Relaxed structures from a DFT study of Mg on Ga's site in free-standing monolayer GaS

They can include metastable forms and reference structures, such as a clean host or a free molecule. Learned potentials proposed many of the starting structures, and made any amorphous part.

A slab (Ga127MgS128, charge +1), relaxed in r2SCAN+rVV10:
256
Lattice="28.617 0 0 -14.3085 24.783 0 0 0 21" pbc="T T F"
S 7.16 2.07 8.143
S 10.734 2.067 8.122
S 14.309 2.066 8.115
S 17.883 2.067 8.122
S 21.457 2.07 8.144
S 5.373 5.166 8.142
S 8.947 5.165 8.123
S 12.521 5.164 8.116
S 16.096 5.164 8.116
S 19.67 5.165 8.124
S 23.244 5.165 8.143
S -3.58 8.266 8.125
S 0 8.251 8.144
S 3.58 8.266 8.124
S 7.157 8.262 8.122
S 10.733 8.261 8.116
S 14.309 8.261 8.114
S 17.884 8.261 8.116
S 21.46 8.262 8.122
S -5.367 11.36 8.116
S -1.788 11.356 8.123
S 1.788 11.356 8.123
S 5.367 11.361 8.116
S 8.944 11.358 8.115
S 12.521 11.357 8.116
S 16.096 11.357 8.116
S 19.673 11.358 8.115
S -7.153 14.455 8.116
S -3.577 14.457 8.117
S 0 14.456 8.117
S 3.577 14.457 8.117
S 7.154 14.455 8.116
S 10.732 14.454 8.123
S 14.308 14.452 8.125
S 17.885 14.454 8.122
S -8.94 17.55 8.126
S 12.521 17.547 8.144
S 16.096 17.547 8.144
S -5.368 17.557 8.123
S -1.789 17.555 8.117
S 1.79 17.555 8.117
S 5.368 17.557 8.124
S 8.94 17.55 8.127
S -7.163 20.657 8.144
S -3.58 20.653 8.123
S 0 20.652 8.117
S 3.58 20.653 8.124
S 7.163 20.657 8.145
S -5.36 23.75 8.125
S 5.36 23.75 8.126
S -1.787 23.75 8.116
S 1.787 23.75 8.116
S 3.59 2.072 8.173
S 25.027 2.072 8.175
S 0 2.177 8.213
S -1.796 5.164 8.174
S 1.796 5.164 8.174
S -10.735 20.646 8.175
S 10.735 20.646 8.177
S 14.308 20.638 8.176
S -12.423 23.694 8.214
S 12.423 23.695 8.213
S -8.939 23.756 8.175
S 8.939 23.756 8.176
Ga 0 0 8.445
Ga 7.192 0.007 9.221
Ga 10.744 0.003 9.196
Ga 14.309 0.002 9.191
Ga 17.873 0.002 9.198
Ga 21.425 0.008 9.222
Ga 5.406 3.121 9.236
Ga 8.962 3.108 9.205
Ga 12.526 3.102 9.193
Ga 16.091 3.102 9.193
Ga 19.655 3.108 9.206
Ga 23.211 3.121 9.237
Ga 0 6.21 9.245
Ga 3.603 6.225 9.22
Ga 7.173 6.207 9.205
Ga 10.74 6.201 9.194
Ga 14.309 6.198 9.191
Ga 17.877 6.2 9.195
Ga 21.444 6.207 9.206
Ga 25.014 6.225 9.221
Ga -1.793 9.3 9.206
Ga 1.793 9.3 9.206
Ga 5.374 9.303 9.197
Ga 8.95 9.296 9.193
Ga 12.522 9.292 9.191
Ga 16.095 9.292 9.191
Ga 19.667 9.296 9.193
Ga 23.243 9.303 9.197
Ga -3.579 12.393 9.193
Ga 0 12.395 9.195
Ga 3.579 12.393 9.193
Ga 7.157 12.39 9.191
Ga 10.733 12.384 9.194
Ga 14.308 12.382 9.195
Ga 17.884 12.384 9.193
Ga 21.46 12.39 9.191
Ga -5.365 15.487 9.193
Ga -1.788 15.49 9.191
Ga 1.788 15.49 9.192
Ga 5.365 15.487 9.194
Ga 8.939 15.477 9.198
Ga 12.519 15.468 9.207
Ga 16.098 15.468 9.207
Ga 19.678 15.477 9.197
Ga 14.308 18.54 9.238
Ga -7.151 18.58 9.207
Ga -3.574 18.585 9.196
Ga 0 18.586 9.192
Ga 3.574 18.586 9.196
Ga 7.151 18.581 9.208
Ga 10.719 18.55 9.223
Ga 17.898 18.551 9.222
Ga -8.931 21.678 9.246
Ga -5.358 21.685 9.207
Ga -1.786 21.686 9.193
Ga 1.786 21.686 9.194
Ga 5.358 21.685 9.208
Ga 8.931 21.678 9.248
Ga 3.672 0.058 9.306
Ga 24.946 0.057 9.307
Ga 1.886 3.151 9.305
Ga 26.731 3.151 9.306
Ga 12.523 21.575 9.308
Ga 16.094 21.574 9.307
Ga 10.754 0.002 11.634
Ga 14.308 0.003 11.629
Ga 17.863 0.002 11.636
Ga 8.966 3.11 11.643
Ga 12.527 3.103 11.631
Ga 16.089 3.104 11.631
Ga 19.651 3.11 11.644
Ga 7.176 6.209 11.643
Ga 10.742 6.202 11.632
Ga 14.309 6.199 11.629
Ga 17.875 6.202 11.633
Ga 21.441 6.209 11.644
Ga -5.379 9.312 11.635
Ga -1.795 9.311 11.645
Ga 1.795 9.311 11.644
Ga 5.379 9.312 11.635
Ga 8.952 9.297 11.631
Ga 12.523 9.292 11.629
Ga 16.094 9.292 11.629
Ga 19.665 9.297 11.631
Ga -3.58 12.397 11.631
Ga 0 12.4 11.633
Ga 3.58 12.397 11.631
Ga 7.157 12.39 11.629
Ga 10.733 12.382 11.632
Ga 14.309 12.379 11.633
Ga 17.884 12.382 11.631
Ga 21.46 12.39 11.628
Ga -5.362 15.484 11.631
Ga -1.787 15.49 11.629
Ga 1.787 15.49 11.629
Ga 5.362 15.484 11.632
Ga 8.934 15.468 11.636
Ga 12.519 15.464 11.645
Ga 16.098 15.464 11.645
Ga 19.683 15.468 11.635
Ga -7.142 18.572 11.645
Ga -3.57 18.583 11.633
Ga 0 18.585 11.629
Ga 3.57 18.583 11.634
Ga 7.143 18.572 11.646
Ga -5.347 21.682 11.645
Ga -1.782 21.684 11.631
Ga 1.782 21.684 11.632
Ga 5.347 21.682 11.646
Ga 3.653 0.012 11.737
Ga 7.211 0.004 11.656
Ga 21.406 0.004 11.658
Ga 24.965 0.011 11.739
Ga 5.399 3.117 11.678
Ga 23.217 3.117 11.679
Ga 1.836 3.157 11.736
Ga 26.781 3.158 11.737
Ga 0 6.225 11.681
Ga 3.609 6.243 11.656
Ga 25.008 6.243 11.657
Ga 10.707 18.536 11.659
Ga 14.308 18.548 11.68
Ga 17.911 18.536 11.658
Ga 12.492 21.615 11.74
Ga 16.125 21.614 11.738
Ga -8.917 21.67 11.682
Ga 8.917 21.67 11.684
S 7.183 2.071 12.73
S 10.745 2.067 12.711
S 14.308 2.066 12.706
S 17.871 2.067 12.712
S 21.434 2.072 12.732
S -1.825 5.236 12.75
S 1.826 5.236 12.749
S 5.385 5.185 12.73
S 8.957 5.172 12.717
S 12.525 5.166 12.707
S 16.092 5.166 12.707
S 19.659 5.172 12.718
S 23.232 5.185 12.731
S -3.593 8.296 12.725
S 0 8.291 12.728
S 3.593 8.296 12.725
S 7.163 8.272 12.711
S 10.736 8.264 12.707
S 14.308 8.261 12.706
S 17.881 8.264 12.708
S 21.454 8.272 12.711
S -5.37 11.369 12.709
S -1.79 11.372 12.711
S 1.79 11.372 12.711
S 5.37 11.369 12.709
S 8.943 11.358 12.707
S 12.52 11.353 12.708
S 16.097 11.353 12.708
S 19.674 11.358 12.707
S -7.147 14.448 12.709
S 7.147 14.448 12.71
S 10.726 14.443 12.712
S 14.309 14.439 12.718
S 17.891 14.444 12.712
S -3.574 14.458 12.706
S 0 14.461 12.707
S 3.574 14.458 12.706
S -8.92 17.523 12.726
S -5.354 17.546 12.711
S 5.354 17.546 12.712
S 8.92 17.523 12.727
S 12.511 17.526 12.733
S 16.106 17.527 12.732
S -1.785 17.552 12.707
S 1.785 17.552 12.707
S -7.128 20.637 12.728
S -3.565 20.647 12.711
S 0 20.649 12.706
S 3.564 20.647 12.712
S 7.128 20.637 12.73
S -8.861 23.746 12.749
S -5.327 23.747 12.725
S -1.777 23.748 12.709
S 1.777 23.748 12.709
S 5.327 23.747 12.726
S 3.609 2.084 12.784
S 25.008 2.084 12.785
S 0 2.326 12.844
S -10.686 20.584 12.751
S 10.687 20.584 12.751
S 14.309 20.615 12.786
S -12.294 23.62 12.845
S 12.293 23.62 12.85
S 8.861 23.746 12.751
Mg 0 0 12.886

A slab (Ga71MgS72, net moment 1 μB), relaxed in rev-vdW-DF2:
144
Lattice="21.6599 0 0 -10.83 18.7581 0 0 0 21" pbc="T T F"
S 7.219 2.085 8.14
S 10.831 2.085 8.131
S 14.442 2.085 8.14
S 5.416 5.208 8.14
S 9.026 5.21 8.13
S 12.635 5.21 8.13
S 16.245 5.208 8.14
S -3.61 8.339 8.129
S 0.001 8.333 8.142
S 3.61 8.339 8.129
S 7.222 8.336 8.131
S 10.831 8.336 8.13
S 14.439 8.336 8.131
S -5.413 11.462 8.129
S -1.804 11.463 8.133
S 1.805 11.463 8.133
S 5.414 11.462 8.129
S 9.027 11.464 8.14
S 12.634 11.464 8.14
S -3.613 14.591 8.142
S 0 14.589 8.133
S 3.614 14.591 8.142
S -1.803 17.714 8.129
S 1.804 17.715 8.129
S 0 2.118 8.213
S 3.607 2.082 8.174
S 18.054 2.082 8.174
S -1.806 5.212 8.154
S 1.807 5.212 8.154
S -7.219 14.588 8.154
S 7.22 14.588 8.154
S 10.83 14.593 8.174
S -8.995 17.698 8.214
S -5.413 17.716 8.155
S 5.414 17.716 8.154
S 8.996 17.698 8.214
Ga 0.001 0 9.185
Ga 7.233 0.001 9.232
Ga 10.83 0 9.221
Ga 14.429 0.001 9.232
Ga 5.424 3.131 9.244
Ga 9.027 3.128 9.225
Ga 12.634 3.128 9.225
Ga 16.237 3.131 9.244
Ga -3.617 6.262 9.232
Ga 0.001 6.256 9.248
Ga 3.618 6.262 9.232
Ga 7.223 6.253 9.225
Ga 10.831 6.252 9.223
Ga 14.438 6.253 9.225
Ga -5.415 9.378 9.222
Ga -1.806 9.38 9.226
Ga 1.807 9.38 9.226
Ga 5.416 9.378 9.222
Ga 9.026 9.376 9.225
Ga 12.635 9.376 9.225
Ga -7.215 12.494 9.232
Ga -3.61 12.503 9.227
Ga 0.001 12.505 9.224
Ga 3.611 12.503 9.226
Ga 7.216 12.494 9.232
Ga 10.83 12.495 9.244
Ga -5.412 15.629 9.248
Ga -1.803 15.633 9.226
Ga 1.804 15.633 9.226
Ga 5.413 15.63 9.248
Ga 3.65 0.011 9.29
Ga 18.011 0.011 9.29
Ga 1.835 3.155 9.29
Ga 19.826 3.154 9.29
Ga 9.016 15.591 9.29
Ga 12.646 15.591 9.29
Ga 7.245 -0.001 11.691
Ga 10.83 0 11.681
Ga 14.416 -0.001 11.691
Ga 5.422 3.13 11.705
Ga 9.028 3.129 11.685
Ga 12.633 3.129 11.685
Ga 16.239 3.129 11.705
Ga -1.815 3.168 11.747
Ga 1.816 3.168 11.747
Ga -3.621 6.274 11.691
Ga 0.001 6.265 11.709
Ga 3.622 6.274 11.691
Ga 7.225 6.253 11.685
Ga 10.831 6.252 11.683
Ga 14.436 6.253 11.685
Ga -5.415 9.378 11.681
Ga -1.807 9.383 11.686
Ga 1.808 9.383 11.687
Ga 5.416 9.378 11.681
Ga 9.027 9.374 11.685
Ga 12.634 9.374 11.685
Ga -7.206 12.484 11.691
Ga -3.606 12.5 11.687
Ga 0 12.505 11.684
Ga 3.608 12.5 11.686
Ga 7.207 12.484 11.691
Ga 10.83 12.498 11.705
Ga -8.993 15.601 11.747
Ga -5.403 15.624 11.709
Ga -1.799 15.631 11.687
Ga 1.8 15.631 11.686
Ga 5.404 15.625 11.709
Ga 8.994 15.601 11.747
Ga -7.178 18.746 11.747
Ga 7.179 18.745 11.747
Mg 0 -0.001 12.107
S 3.625 2.092 12.811
S 7.232 2.085 12.783
S 10.83 2.084 12.774
S 14.429 2.085 12.783
S 18.036 2.092 12.811
S 5.422 5.22 12.783
S 9.028 5.212 12.777
S 12.632 5.212 12.777
S 16.239 5.22 12.783
S -1.828 5.264 12.803
S 1.829 5.264 12.804
S 7.221 8.336 12.774
S 10.83 8.333 12.777
S 14.44 8.336 12.775
S -3.616 8.352 12.782
S 0 8.354 12.783
S 3.617 8.352 12.782
S -5.404 11.45 12.782
S 5.405 11.45 12.782
S -1.802 11.464 12.778
S 1.803 11.464 12.778
S 9.02 11.452 12.783
S 12.641 11.452 12.783
S -7.184 14.542 12.804
S 7.185 14.542 12.804
S -3.594 14.58 12.783
S 0 14.586 12.778
S 3.595 14.58 12.783
S 10.831 14.573 12.811
S -5.356 17.709 12.803
S -1.788 17.713 12.782
S 1.789 17.713 12.782
S 5.357 17.709 12.803
S 0.001 2.264 12.871
S -8.868 17.626 12.871
S 8.869 17.625 12.871

A slab (Ga127MgS128, net moment 1 μB), relaxed in r2SCAN+rVV10:
256
Lattice="28.617 0 0 -14.3085 24.783 0 0 0 21" pbc="T T F"
S 10.729 2.066 8.147
S 14.309 2.066 8.139
S 17.889 2.066 8.148
S 8.941 5.162 8.149
S 12.519 5.163 8.139
S 16.099 5.163 8.139
S 7.154 8.258 8.147
S 10.731 8.26 8.139
S 14.309 8.261 8.136
S 17.887 8.26 8.139
S 21.464 8.258 8.148
S -5.365 11.358 8.141
S -1.787 11.356 8.148
S 1.788 11.356 8.148
S 5.366 11.359 8.142
S 8.943 11.359 8.14
S 12.52 11.36 8.139
S 16.097 11.359 8.139
S 19.674 11.358 8.139
S -7.154 14.456 8.14
S -3.577 14.456 8.14
S 0.001 14.455 8.14
S 3.578 14.456 8.141
S 7.154 14.457 8.142
S 10.732 14.459 8.148
S 14.308 14.459 8.148
S 17.884 14.458 8.146
S -5.367 17.556 8.146
S -1.789 17.555 8.139
S 1.79 17.555 8.14
S 5.368 17.556 8.149
S -3.579 20.653 8.146
S 0.001 20.653 8.14
S 3.581 20.653 8.148
S -1.788 23.75 8.14
S 1.789 23.75 8.141
S 0 2.104 8.246
S 3.572 2.062 8.214
S 7.15 2.066 8.171
S 21.468 2.065 8.173
S 25.045 2.062 8.215
S -1.789 5.163 8.194
S 1.79 5.163 8.193
S 5.364 5.159 8.171
S 19.677 5.161 8.151
S 23.254 5.159 8.171
S -3.577 8.262 8.155
S 0.001 8.254 8.17
S 3.578 8.262 8.155
S -8.941 17.554 8.152
S 8.942 17.554 8.155
S 12.522 17.558 8.17
S 16.095 17.558 8.168
S -10.732 20.652 8.19
S -7.16 20.656 8.168
S 7.16 20.656 8.171
S 10.732 20.652 8.194
S 14.308 20.658 8.213
S -12.487 23.732 8.246
S 12.487 23.732 8.248
S -8.942 23.752 8.192
S -5.364 23.75 8.153
S 5.365 23.75 8.156
S 8.943 23.752 8.195
Ga 0.001 0.001 9.159
Ga 7.169 0.001 9.246
Ga 10.736 0 9.221
Ga 14.309 0.001 9.214
Ga 17.881 0 9.223
Ga 21.449 0.001 9.249
Ga 8.946 3.1 9.23
Ga 12.521 3.099 9.215
Ga 16.096 3.099 9.216
Ga 19.672 3.1 9.232
Ga -3.585 6.208 9.248
Ga 3.586 6.208 9.247
Ga 7.158 6.197 9.23
Ga 10.733 6.196 9.216
Ga 14.309 6.196 9.211
Ga 17.885 6.196 9.217
Ga 21.46 6.197 9.231
Ga -5.368 9.297 9.223
Ga -1.79 9.295 9.233
Ga 1.791 9.296 9.233
Ga 5.369 9.297 9.221
Ga 8.944 9.294 9.215
Ga 12.521 9.293 9.211
Ga 16.097 9.293 9.211
Ga 19.673 9.294 9.216
Ga -7.155 12.391 9.214
Ga -3.578 12.392 9.217
Ga 0 12.392 9.219
Ga 3.578 12.392 9.218
Ga 7.155 12.391 9.215
Ga 10.732 12.39 9.215
Ga 14.309 12.39 9.216
Ga 17.886 12.39 9.215
Ga -8.94 15.485 9.22
Ga -5.365 15.488 9.215
Ga -1.788 15.489 9.213
Ga 1.789 15.489 9.214
Ga 5.366 15.488 9.218
Ga 8.941 15.485 9.224
Ga 12.521 15.485 9.23
Ga 16.097 15.485 9.228
Ga -10.725 18.574 9.244
Ga -7.153 18.584 9.23
Ga -3.576 18.587 9.217
Ga 0.001 18.587 9.213
Ga 3.577 18.587 9.219
Ga 7.154 18.584 9.233
Ga 10.726 18.574 9.247
Ga -5.362 21.686 9.23
Ga -1.787 21.686 9.215
Ga 1.788 21.686 9.217
Ga 5.363 21.686 9.234
Ga 3.617 0.013 9.314
Ga 25.001 0.012 9.315
Ga 1.819 3.126 9.314
Ga 5.374 3.103 9.263
Ga 23.243 3.103 9.264
Ga 26.798 3.126 9.316
Ga 0.001 6.2 9.267
Ga 14.309 18.576 9.26
Ga 12.512 21.645 9.315
Ga 16.107 21.645 9.313
Ga -8.939 21.683 9.264
Ga 8.939 21.683 9.268
Ga 14.309 6.197 11.649
Ga 12.521 9.293 11.648
Ga 16.096 9.293 11.649
Ga 7.189 -0.001 11.682
Ga 10.746 0 11.658
Ga 14.309 0.001 11.651
Ga 17.871 0 11.66
Ga 21.429 -0.001 11.685
Ga 1.798 3.14 11.749
Ga 5.375 3.103 11.701
Ga 8.951 3.102 11.668
Ga 12.523 3.1 11.652
Ga 16.094 3.1 11.653
Ga 19.666 3.102 11.67
Ga 23.242 3.103 11.702
Ga -3.593 6.226 11.684
Ga 0 6.214 11.705
Ga 3.594 6.225 11.683
Ga 7.162 6.2 11.668
Ga 10.736 6.198 11.653
Ga 17.882 6.198 11.655
Ga 21.455 6.201 11.669
Ga -5.373 9.306 11.66
Ga -1.793 9.306 11.67
Ga 1.793 9.305 11.67
Ga 5.374 9.306 11.658
Ga 8.947 9.295 11.653
Ga 19.671 9.295 11.653
Ga -7.155 12.391 11.651
Ga -3.578 12.395 11.654
Ga 0 12.397 11.657
Ga 3.579 12.395 11.655
Ga 7.155 12.391 11.652
Ga 10.732 12.387 11.653
Ga 14.309 12.387 11.653
Ga 17.885 12.387 11.652
Ga -8.936 15.476 11.657
Ga -5.363 15.486 11.653
Ga -1.787 15.49 11.651
Ga 1.788 15.49 11.652
Ga 5.363 15.486 11.655
Ga 8.936 15.476 11.661
Ga 12.52 15.479 11.667
Ga 16.098 15.479 11.666
Ga -10.713 18.558 11.68
Ga -7.145 18.577 11.667
Ga -3.572 18.584 11.654
Ga 0 18.586 11.651
Ga 3.572 18.584 11.657
Ga 7.146 18.577 11.671
Ga 10.713 18.558 11.684
Ga 14.309 18.576 11.698
Ga -12.486 21.652 11.748
Ga -8.926 21.674 11.703
Ga -5.353 21.683 11.668
Ga -1.784 21.684 11.653
Ga 1.785 21.684 11.654
Ga 5.353 21.683 11.671
Ga 8.926 21.675 11.707
Ga -10.688 24.769 11.749
Ga -1.799 3.142 11.751
Ga 12.485 21.652 11.751
Ga 10.688 24.768 11.751
Mg 0 0.001 12.111
S 10.742 2.066 12.733
S 14.308 2.065 12.727
S 17.875 2.066 12.734
S 8.953 5.169 12.738
S 12.524 5.165 12.726
S 16.093 5.165 12.727
S 19.664 5.169 12.739
S -3.59 8.291 12.749
S 3.59 8.29 12.748
S 7.161 8.269 12.733
S 10.735 8.263 12.726
S 14.309 8.261 12.723
S 17.882 8.263 12.727
S 21.457 8.27 12.734
S -5.369 11.369 12.731
S -1.79 11.373 12.735
S 1.79 11.373 12.735
S 5.369 11.368 12.732
S 8.944 11.358 12.727
S 12.52 11.355 12.726
S 16.097 11.355 12.726
S 19.674 11.359 12.727
S -7.147 14.45 12.73
S 7.148 14.449 12.732
S 10.727 14.447 12.734
S 14.309 14.445 12.737
S 17.89 14.447 12.732
S -3.574 14.459 12.728
S 0 14.461 12.728
S 3.574 14.458 12.729
S -8.923 17.528 12.745
S -5.354 17.547 12.733
S 5.355 17.546 12.735
S 8.924 17.528 12.749
S -1.785 17.552 12.727
S 1.785 17.552 12.728
S -3.564 20.647 12.733
S 0 20.649 12.728
S 3.564 20.647 12.735
S -5.333 23.746 12.747
S -1.779 23.748 12.73
S 1.779 23.748 12.731
S 5.333 23.746 12.75
S 3.595 2.075 12.793
S 7.174 2.068 12.756
S 21.443 2.068 12.757
S 25.022 2.075 12.793
S -1.815 5.226 12.781
S 1.816 5.224 12.78
S 5.378 5.178 12.756
S 23.239 5.179 12.756
S 0 8.29 12.753
S 12.513 17.535 12.754
S 16.105 17.535 12.752
S -10.69 20.597 12.779
S -7.128 20.637 12.75
S 7.129 20.638 12.754
S 10.69 20.597 12.782
S 14.309 20.63 12.791
S -8.874 23.741 12.778
S 8.875 23.742 12.782
S 0 2.251 12.864
S -12.359 23.656 12.86
S 12.358 23.656 12.863

A slab (Ga71MgS72, charge -1), relaxed in rev-vdW-DF2:
144
Lattice="21.6599 0 0 -10.83 18.7581 0 0 0 21" pbc="T T F"
S 0 2.08 8.082
S 3.592 2.075 8.141
S 7.212 2.085 8.09
S 10.83 2.085 8.085
S 14.448 2.085 8.089
S 18.069 2.075 8.141
S -1.804 5.204 8.114
S 1.804 5.204 8.115
S 5.412 5.204 8.09
S 9.024 5.21 8.084
S 12.636 5.21 8.084
S 16.249 5.204 8.09
S -3.609 8.336 8.083
S 0 8.335 8.09
S 3.609 8.337 8.082
S 7.22 8.336 8.086
S 10.83 8.338 8.084
S 14.44 8.337 8.086
S -5.415 11.464 8.081
S -1.805 11.463 8.086
S 1.805 11.463 8.086
S 5.415 11.464 8.081
S 9.029 11.47 8.088
S 12.631 11.469 8.088
S -7.225 14.594 8.111
S -3.611 14.59 8.087
S 0 14.59 8.085
S 3.611 14.59 8.087
S 7.225 14.594 8.111
S 10.831 14.61 8.138
S -9.029 17.72 8.079
S -5.421 17.719 8.112
S -1.806 17.715 8.081
S 1.806 17.715 8.08
S 5.422 17.719 8.11
S 9.032 17.721 8.081
Ga 7.217 -0.001 9.181
Ga 14.444 -0.001 9.18
Ga -1.756 3.104 9.217
Ga 1.757 3.104 9.216
Ga 5.401 3.118 9.194
Ga 9.019 3.123 9.176
Ga 12.641 3.123 9.175
Ga 16.26 3.118 9.194
Ga 0 6.25 9.195
Ga 7.214 6.248 9.176
Ga 14.446 6.249 9.176
Ga -3.607 6.25 9.183
Ga 3.608 6.251 9.183
Ga 10.83 6.253 9.174
Ga -5.412 9.381 9.172
Ga -1.805 9.376 9.177
Ga 1.805 9.376 9.177
Ga 5.412 9.381 9.172
Ga 9.025 9.386 9.175
Ga 12.635 9.386 9.175
Ga -7.221 12.509 9.18
Ga -3.612 12.507 9.175
Ga 0 12.505 9.175
Ga 3.613 12.507 9.175
Ga 7.221 12.509 9.18
Ga 10.83 12.522 9.192
Ga -5.417 15.634 9.191
Ga -1.807 15.633 9.175
Ga 1.807 15.633 9.175
Ga 5.418 15.634 9.191
Ga -9.02 15.687 9.213
Ga 9.021 15.685 9.212
Ga -7.264 18.727 9.215
Ga 7.264 18.728 9.214
Ga 0 18.754 9.171
Ga 0.002 0.002 9.391
Ga 7.234 -0.002 11.636
Ga 9.021 3.124 11.635
Ga 12.639 3.124 11.635
Ga 7.216 6.25 11.635
Ga -3.615 6.265 11.639
Ga 3.615 6.265 11.638
Ga 10.83 6.253 11.632
Ga 14.444 6.25 11.635
Ga -5.412 9.381 11.631
Ga -1.805 9.38 11.637
Ga 1.806 9.38 11.637
Ga 5.412 9.381 11.631
Ga 9.026 9.384 11.635
Ga 12.635 9.384 11.635
Ga -7.212 12.496 11.636
Ga -3.609 12.504 11.636
Ga 0 12.505 11.634
Ga 3.609 12.504 11.636
Ga 7.212 12.496 11.636
Ga 10.83 12.518 11.649
Ga -1.804 15.631 11.635
Ga 1.804 15.631 11.635
Ga 0 18.755 11.63
Ga 3.598 18.756 11.636
Ga -1.763 3.129 11.688
Ga 1.764 3.129 11.687
Ga 5.405 3.121 11.651
Ga 16.256 3.121 11.651
Ga 0 6.259 11.655
Ga -5.409 15.628 11.651
Ga 5.41 15.629 11.651
Ga -9.002 15.666 11.684
Ga 9.003 15.665 11.683
Ga -7.237 18.721 11.685
Ga 7.237 18.721 11.685
Mg 0.002 0.001 12.049
S 3.61 2.084 12.738
S 7.226 2.084 12.733
S 10.83 2.083 12.722
S 14.434 2.084 12.733
S 18.051 2.084 12.737
S 5.418 5.216 12.734
S 9.027 5.212 12.725
S 12.633 5.211 12.724
S 16.242 5.216 12.734
S -1.826 5.252 12.739
S 1.826 5.252 12.737
S -3.614 8.35 12.73
S 3.615 8.35 12.731
S 7.22 8.337 12.721
S 10.83 8.335 12.724
S 14.44 8.337 12.722
S 0 8.354 12.735
S -5.407 11.454 12.729
S -1.803 11.465 12.726
S 1.803 11.465 12.726
S 5.407 11.454 12.729
S 9.022 11.459 12.732
S 12.638 11.458 12.732
S -7.195 14.552 12.735
S -3.596 14.582 12.733
S 0 14.587 12.725
S 3.596 14.582 12.732
S 7.195 14.552 12.735
S 10.831 14.591 12.736
S -5.369 17.713 12.735
S -1.792 17.713 12.729
S 1.792 17.713 12.729
S 5.369 17.713 12.736
S 0.001 2.269 12.921
S -8.864 17.624 12.917
S 8.867 17.624 12.914
